Relaxed structures from a DFT study of antisite disorder in RhAl (Pm-3m); long-range order parameter 0.00, where 1 is ordered and 0 random

They can include metastable forms, forms that only their symmetry keeps from distorting, and reference structures, such as a clean host or a free molecule. Many lattices were held, and may come from another functional. Learned potentials proposed many of the starting structures, and made any amorphous part.

A periodic cell (106 Al and 106 Rh atoms), relaxed in PBEsol with the lattice free:
212
Lattice="-0.3828 -12.4427 6.1831 3.033 -6.0014 -12.118 15.127 3.4422 2.7996" pbc="T T T"
Rh 10.07 -4.822 -10.556
Al 5.29 -5.904 -10.135
Al 7.991 -6.526 -10.038
Rh 5.457 -8.429 -9.454
Rh 3.063 -6.51 -9.363
Al 11.946 -5.827 -9.237
Al 2.997 -8.948 -8.928
Rh 9.796 -6.888 -8.452
Rh 2.681 -11.667 -8.336
Rh 16.342 -4.855 -8.195
Rh 6.932 -5.651 -8.075
Al 9.639 -4.357 -8.084
Rh 13.544 -4.377 -8.136
Al 4.862 -10.4 -7.859
Rh 7.233 -10.335 -7.936
Rh 14.219 -7.059 -7.729
Al 7.201 -7.999 -7.593
Al 4.66 -6.918 -7.563
Al 2.608 -4.987 -7.255
Al 11.724 -8.339 -7.15
Rh 2.201 -7.499 -6.779
Al 9.118 -11.34 -6.679
Al 15.591 -8.972 -6.575
Al 6.632 -12.343 -6.519
Rh 9.38 -8.931 -6.506
Rh 11.559 -5.983 -6.512
Al 13.565 -2.276 -6.519
Al 2.368 -9.989 -6.417
Al 3.853 -13.323 -6.313
Rh 11.404 -3.461 -6.333
Rh 8.712 -13.674 -6.2
Al 8.839 -6.434 -6.236
Al 5.63 -4.404 -6.243
Al 15.864 -3.58 -6.058
Al 11.837 -11.249 -5.967
Rh 8.042 -4.084 -6.032
Rh 3.218 -17.876 -5.932
Rh 15.886 -6.194 -5.662
Rh 3.517 -3.259 -5.735
Rh 6.071 -6.82 -5.554
Rh 13.799 -4.739 -5.62
Rh 4.55 -11.08 -5.425
Al 6.929 -9.774 -5.399
Al 4.194 -8.514 -5.332
Al 10.552 -14.989 -5.166
Rh 13.402 -7.49 -5.207
Al 4.317 -15.676 -5.012
Rh 12.391 -13.362 -4.946
Rh 15.283 -1.179 -4.929
Al 13.739 -9.908 -4.819
Al 9.837 -2.562 -4.757
Al 3.755 -5.704 -4.733
Al 16.461 -10.601 -4.613
Al 10.898 -7.567 -4.618
Al 6.368 -13.986 -4.41
Rh 6.535 -16.613 -4.317
Al 9.72 -10.208 -4.341
Rh 9.892 -5.19 -4.334
Rh 12.431 -1.828 -4.195
Rh 7.858 -11.933 -4.067
Al 15.518 -8.113 -4.061
Rh 8.301 -7.95 -4.141
Al 12.194 -4.444 -3.957
Al 7.406 -5.576 -3.905
Al 2.232 -16.739 -3.727
Al 5.239 -2.992 -3.749
Rh 8.549 -14.75 -3.649
Rh 4.02 -13.59 -3.62
Al 14.705 -3.308 -3.564
Al 14.404 -12.179 -3.481
Rh 11.967 -10.876 -3.517
Al 13.514 -14.877 -3.353
Al 10.282 -12.879 -3.367
Al 3.171 -10.398 -3.438
Al 5.913 -8.015 -3.355
Rh 7.834 -3.256 -3.384
Al 5.536 -11.634 -3.087
Rh 14.648 -5.796 -3.142
Rh 2.901 -3.662 -3.103
Rh 3.459 -7.897 -2.961
Al 12.892 -8.221 -2.878
Al 8.648 -0.971 -2.882
Rh 11.104 -15.207 -2.74
Rh 5.257 -5.495 -2.705
Al 2.064 -5.892 -2.597
Rh 16.983 -11.583 -2.472
Al 7.874 -9.749 -2.408
Rh 10.443 -8.854 -2.431
Al 9.438 -6.642 -2.375
Rh 3.924 -1.251 -2.394
Rh 4.36 -16.31 -2.338
Rh 14.734 -9.825 -2.325
Al 13.809 -1.052 -2.348
Rh 16.368 -1.843 -2.206
Rh 11.849 -6.077 -2.086
Al 10.177 -4.068 -2.145
Al 6.793 -15.512 -2.027
Rh 1.928 -15.018 -2.034
Rh 12.61 -12.913 -1.962
Rh 15.276 -14.3 -1.757
Al 1.385 -1.341 -1.836
Al 16.541 -4.462 -1.662
Rh 12.651 -3.364 -1.691
Al 15.722 -7.395 -1.616
Al 11.086 -1.39 -1.589
Al 7.669 -12.324 -1.503
Rh 5.417 -9.68 -1.525
Rh 3.614 -11.748 -1.364
Rh 7.245 -7.267 -1.435
Rh 6.278 -2.315 -1.368
Rh 9.996 -11.326 -1.347
Al 7.344 -4.685 -1.188
Al 4.345 -14.077 -1.074
Rh 8.931 -14.314 -1.039
Al 12.517 -10.401 -1.035
Al 4.811 -7.347 -0.988
Al 4.41 -3.866 -1.047
Al 2.825 -9.375 -0.943
Rh 8.833 -2.53 -0.9
Rh 7.663 -0.027 -0.912
Al 14.859 -12.029 -0.758
Al 16.758 -9.651 -0.79
Al 14.098 -5.328 -0.732
Al 1.573 -13.014 -0.597
Al 1.839 -3.707 -0.625
Al 11.252 -7.871 -0.478
Rh 13.613 -7.725 -0.473
Al 15.558 -0.08 -0.504
Al 11.921 1.251 -0.488
Al 14.703 -2.727 -0.424
Rh 2.901 -5.911 -0.317
Rh 9.597 -5.66 -0.164
Rh 5.199 -0.235 -0.247
Al 10.965 -13.237 -0.101
Rh 5.763 -12.116 0.049
Rh 7.645 -10.093 0.024
Rh 2.857 -1.55 0.093
Rh 12.918 -1.033 0.138
Al 8.834 -8.014 0.247
Rh 5.676 -5.651 0.527
Al 10.82 -3.086 0.461
Rh 9.942 -0.581 0.485
Al 6.871 -14.232 0.604
Rh 14.644 -10.023 0.612
Rh 1.795 -10.959 0.738
Rh 16.206 -7.574 0.719
Al 12.005 -5.822 0.791
Al 0.573 -1.819 0.8
Al 10.149 -10.219 0.935
Rh 1.658 -8.165 0.93
Rh 15.938 -4.607 0.911
Rh 5.076 -2.755 1.002
Rh 8.626 -12.384 1.074
Rh 4.461 -9.758 1.129
Rh 13.148 -3.795 1.134
Rh 7.345 -1.449 1.072
Al 6.416 -8.172 1.156
Rh 7.878 -4.008 1.201
Al 3.935 -7.326 1.521
Al 1.184 -5.659 1.531
Al 3.669 -12.402 1.569
Al 12.815 -8.744 1.593
Rh 1.412 -13.848 1.842
Al 13.166 -11.643 1.838
Al 3.678 -4.61 1.78
Al 14.206 0.208 1.792
Rh 10.678 -7.588 1.886
Rh 7.993 -6.469 1.938
Rh 15.248 -1.991 2.011
Al 14.521 -6.482 2.11
Al 13.508 2.775 2.124
Rh 10.243 -4.788 2.248
Al 11.576 0.126 2.215
Al 6.699 -10.835 2.297
Al 10.686 -12.32 2.477
Rh 5.942 -13.175 2.647
Rh 8.626 -9.153 2.629
Rh 9.305 -2.324 2.61
Al 15.643 -11.912 2.903
Al 2.601 -9.445 2.873
Al 11.811 -2.851 2.909
Al 0.344 -7.815 2.957
Al 6.27 -3.319 3.033
Rh 11.458 -10.015 3.175
Rh 5.589 -6.387 3.169
Al 14.509 -4.018 3.164
Rh 1.708 -11.648 3.327
Rh 14.501 -8.82 3.326
Rh 2.536 -6.698 3.416
Rh 12.609 -5.501 3.48
Rh 4.502 -11.064 3.715
Al 5.107 -8.703 3.675
Rh 8.018 -4.702 3.941
Al 13.8 -1.188 4.12
Rh 9.424 -11.452 4.337
Al 12.332 -7.883 4.331
Al 7.601 -7.398 4.287
Rh 9.957 -6.653 4.256
Rh 13.685 -11.118 4.359
Rh 0.53 -9.548 4.56
Rh 7.148 -9.933 4.719
Rh 10.509 -3.96 4.768
Al 9.665 -9.036 5.015
Al 14.902 -6.899 4.955
Rh 3.105 -8.881 5.38
Al 2.667 -11.479 5.511
Al 5.146 -10.182 6.065
Rh 14.294 -9.184 6.064
Rh 11.719 -5.967 6.159
Rh 11.629 -8.771 6.559
Rh 9.464 -10.476 7.19
Al 13.521 -7.239 7.429

A periodic cell (106 Al and 106 Rh atoms), relaxed in PBEsol with the lattice free:
212
Lattice="-3.1996 13.3565 5.8977 3.1725 -6.4716 11.3759 14.8939 3.0008 0.124" pbc="T T T"
Rh 10.411 4.099 1.335
Rh 4.842 1.29 1.354
Al 10.056 1.436 1.5
Rh 7.605 1.626 1.636
Rh 13.58 4.73 1.652
Al 6.863 5.6 1.931
Al 1.163 2.404 2.113
Al 12.213 2.748 2.517
Rh 2.752 6.523 2.675
Al 6.198 -0.333 2.757
Rh 9.297 6.177 2.752
Al 5.907 3.115 2.898
Al 3.14 0.55 2.955
Al 14.955 2.937 3.04
Al 8.659 3.641 3.004
Al 11.84 6.463 3.132
Rh 3.373 3.139 3.217
Rh 5.599 7.464 3.334
Rh -0.437 3.882 3.4
Rh -1.469 8.029 3.949
Rh 10.834 10.795 3.896
Rh 10.977 4.277 3.999
Al 4.542 5.263 4.089
Al 1.174 8.711 4.142
Al 7.589 1.383 4.283
Al 10.399 1.742 4.277
Rh 7.112 5.138 4.302
Rh 4.553 -1.255 4.425
Rh 7.92 8.032 4.377
Rh 7.237 11.714 4.443
Rh 5.091 1.392 4.531
Rh 1.165 1.555 4.45
Al 13.47 4.731 4.503
Al 3.776 10.569 4.469
Rh 10.572 8.232 4.565
Rh 13.066 2.218 4.733
Al 1.649 4.054 4.738
Rh 3.493 7.924 4.912
Al 13.147 8.505 4.928
Rh 0.837 6.347 5.084
Al 9.311 6.04 5.251
Al 11.32 12.863 5.35
Rh -0.605 10.09 5.519
Al 9.203 -0.266 5.6
Al 2.834 0.146 5.598
Rh 5.85 9.638 5.623
Rh 8.894 3.132 5.676
Al 6.259 3.384 5.711
Al 6.058 7.019 5.715
Al 5.48 13.111 5.696
Al 12.219 0.134 5.797
Rh 9.026 10.247 5.752
Al -0.193 13.259 5.764
Rh 14.748 0.308 5.933
Rh 11.822 6.083 5.969
Rh 6.569 -0.422 6.122
Rh 3.711 3.46 6.101
Rh 3.03 12.734 6.052
Rh 8.499 13.642 6.051
Al 15.019 2.791 6.189
Al 11.418 3.349 6.223
Al 3.051 5.905 6.165
Rh 14.484 6.305 6.228
Al -0.793 7.704 6.263
Rh 11.616 10.224 6.271
Al 8.102 -2.41 6.526
Rh 2.297 9.926 6.461
Al 7.847 8.439 6.942
Al 4.404 -1.535 7.008
Rh 10.606 14.825 7.047
Al 4.801 1.403 7.077
Al 1.476 2.162 7.064
Rh 7.669 5.213 7.127
Al -1.795 11.489 7.092
Rh 7.227 11.668 7.061
Rh 1.864 -1.632 7.165
Al 7.697 1.524 7.153
Al 10.809 8.096 7.249
Al 4.28 8.407 7.234
Al 10.949 -1.947 7.326
Rh 13.454 -1.394 7.344
Rh 13.493 8.439 7.338
Al 4.499 11.177 7.29
Al 5.174 5.17 7.419
Al 1.664 7.64 7.417
Rh 10.109 12.109 7.403
Al 13.259 4.566 7.549
Rh 1.357 4.777 7.476
Rh 0.635 11.88 7.541
Rh 12.984 1.893 7.579
Al 10.218 5.26 7.584
Al 10.406 1.358 7.715
Rh 8.871 -0.7 8.005
Rh -0.034 9.295 8.029
Al 12.421 11.916 7.959
Rh 6.354 -2.858 8.108
Rh 6.073 3.152 8.315
Rh 3.519 -3.499 8.434
Rh 9.194 9.897 8.443
Rh 6.171 7.106 8.486
Rh 6.121 9.829 8.531
Al 6.272 -0.165 8.603
Al 2.894 0.061 8.63
Al 3.292 3.619 8.596
Rh 15.275 3.397 8.745
Rh 8.96 6.971 8.69
Al 8.609 3.479 8.791
Rh 3.382 6.342 8.801
Al 14.431 6.632 8.822
Al 14.735 0.466 8.93
Al -0.593 7.077 8.942
Al 2.155 10.207 8.857
Rh 8.651 13.556 8.93
Rh 11.181 3.523 9.01
Rh 11.954 6.423 9.093
Rh 11.847 9.679 9.107
Rh 5.86 13.032 9.074
Rh 11.569 -0.287 9.171
Al 8.75 -3.143 9.273
Rh 11.572 13.878 9.266
Al 5.344 -4.74 9.436
Rh 7.906 1.291 9.685
Al -0.876 11.165 9.705
Al 4.774 -1.933 9.94
Rh 4.392 1.67 9.946
Al 4.343 8.453 9.908
Al 7.752 8.586 9.88
Al 7.602 11.353 9.875
Rh 2.007 -1.876 10.045
Rh 16.404 -1.686 10.038
Al 1.267 5.361 9.963
Rh 4.198 11.044 9.972
Al 10.409 11.707 9.964
Rh 13.703 -1.618 10.087
Al 1.726 1.956 10.09
Al 13.439 4.395 10.1
Al 4.966 4.945 10.087
Rh 7.32 5.195 10.102
Rh 1.587 8.051 10.069
Al 10.442 8.161 10.245
Rh 7.174 -1.55 10.399
Al 9.583 -0.895 10.444
Al 10.364 1.522 10.425
Al 9.933 5.376 10.395
Rh 13.048 11.883 10.393
Rh 13.003 1.911 10.49
Rh 13.63 8.234 10.718
Al 6.561 2.978 10.929
Al 3.434 -3.717 11.072
Al 11.762 -3.071 11.089
Rh 2.963 3.922 11.178
Al 15.11 -3.515 11.266
Al 17.962 -3.246 11.293
Al 3.144 -0.01 11.331
Al 15.266 2.673 11.34
Rh 9.014 3.288 11.429
Rh 6.125 9.202 11.447
Al 5.928 0.312 11.457
Al 3.134 6.451 11.494
Al 2.554 10.084 11.491
Rh 5.992 -3.943 11.618
Al 12.264 -0.261 11.621
Al -0.273 7.447 11.638
Rh 9.144 10.005 11.564
Al 11.491 3.555 11.675
Al 12.256 6.262 11.696
Al 6.14 6.704 11.733
Rh 8.583 7.101 11.661
Rh 0.123 9.944 11.657
Al 11.769 10.176 11.69
Rh 9.267 -2.891 11.809
Al 15.052 6.439 11.83
Rh 14.754 0.125 11.926
Rh 8.303 0.429 12.191
Rh 4.577 -1.75 12.425
Rh 1.574 1.632 12.549
Al 2.051 -2.078 12.562
Al 4.1 2.058 12.611
Rh 13.659 4.301 12.581
Rh 0.991 5.569 12.673
Al 7.166 -1.809 12.812
Rh 1.974 8.154 12.887
Rh 10.807 1.604 12.957
Rh 10.245 5.267 12.955
Al 10.419 7.986 13.001
Rh 7.348 4.733 13.065
Al 13.301 1.814 13.184
Al 4.935 4.549 13.246
Al 13.426 8.249 13.186
Al 4.43 8.386 13.175
Rh 13.017 11.903 13.16
Al 7.423 8.661 13.447
Al 6.959 2.237 13.566
Rh 3.292 0.06 13.877
Rh 15.53 2.477 13.957
Rh 2.798 3.679 14.045
Al 2.974 6.256 14.277
Rh 12.369 6.33 14.254
Rh 15.048 6.47 14.325
Al -0.118 7.345 14.311
Al 9.215 3.428 14.355
Rh 8.654 6.767 14.426
Al 11.766 10.215 14.443
Al 11.833 3.696 14.486
Rh 9.316 9.734 14.52
Al 6.249 6.471 14.774
Al 10.622 7.868 15.509
Rh 4.507 7.997 15.644
Rh 13.304 8.589 15.602
Rh 1.12 5.553 15.696
Rh 4.522 5.023 15.771
Rh 7.173 8.499 16.034
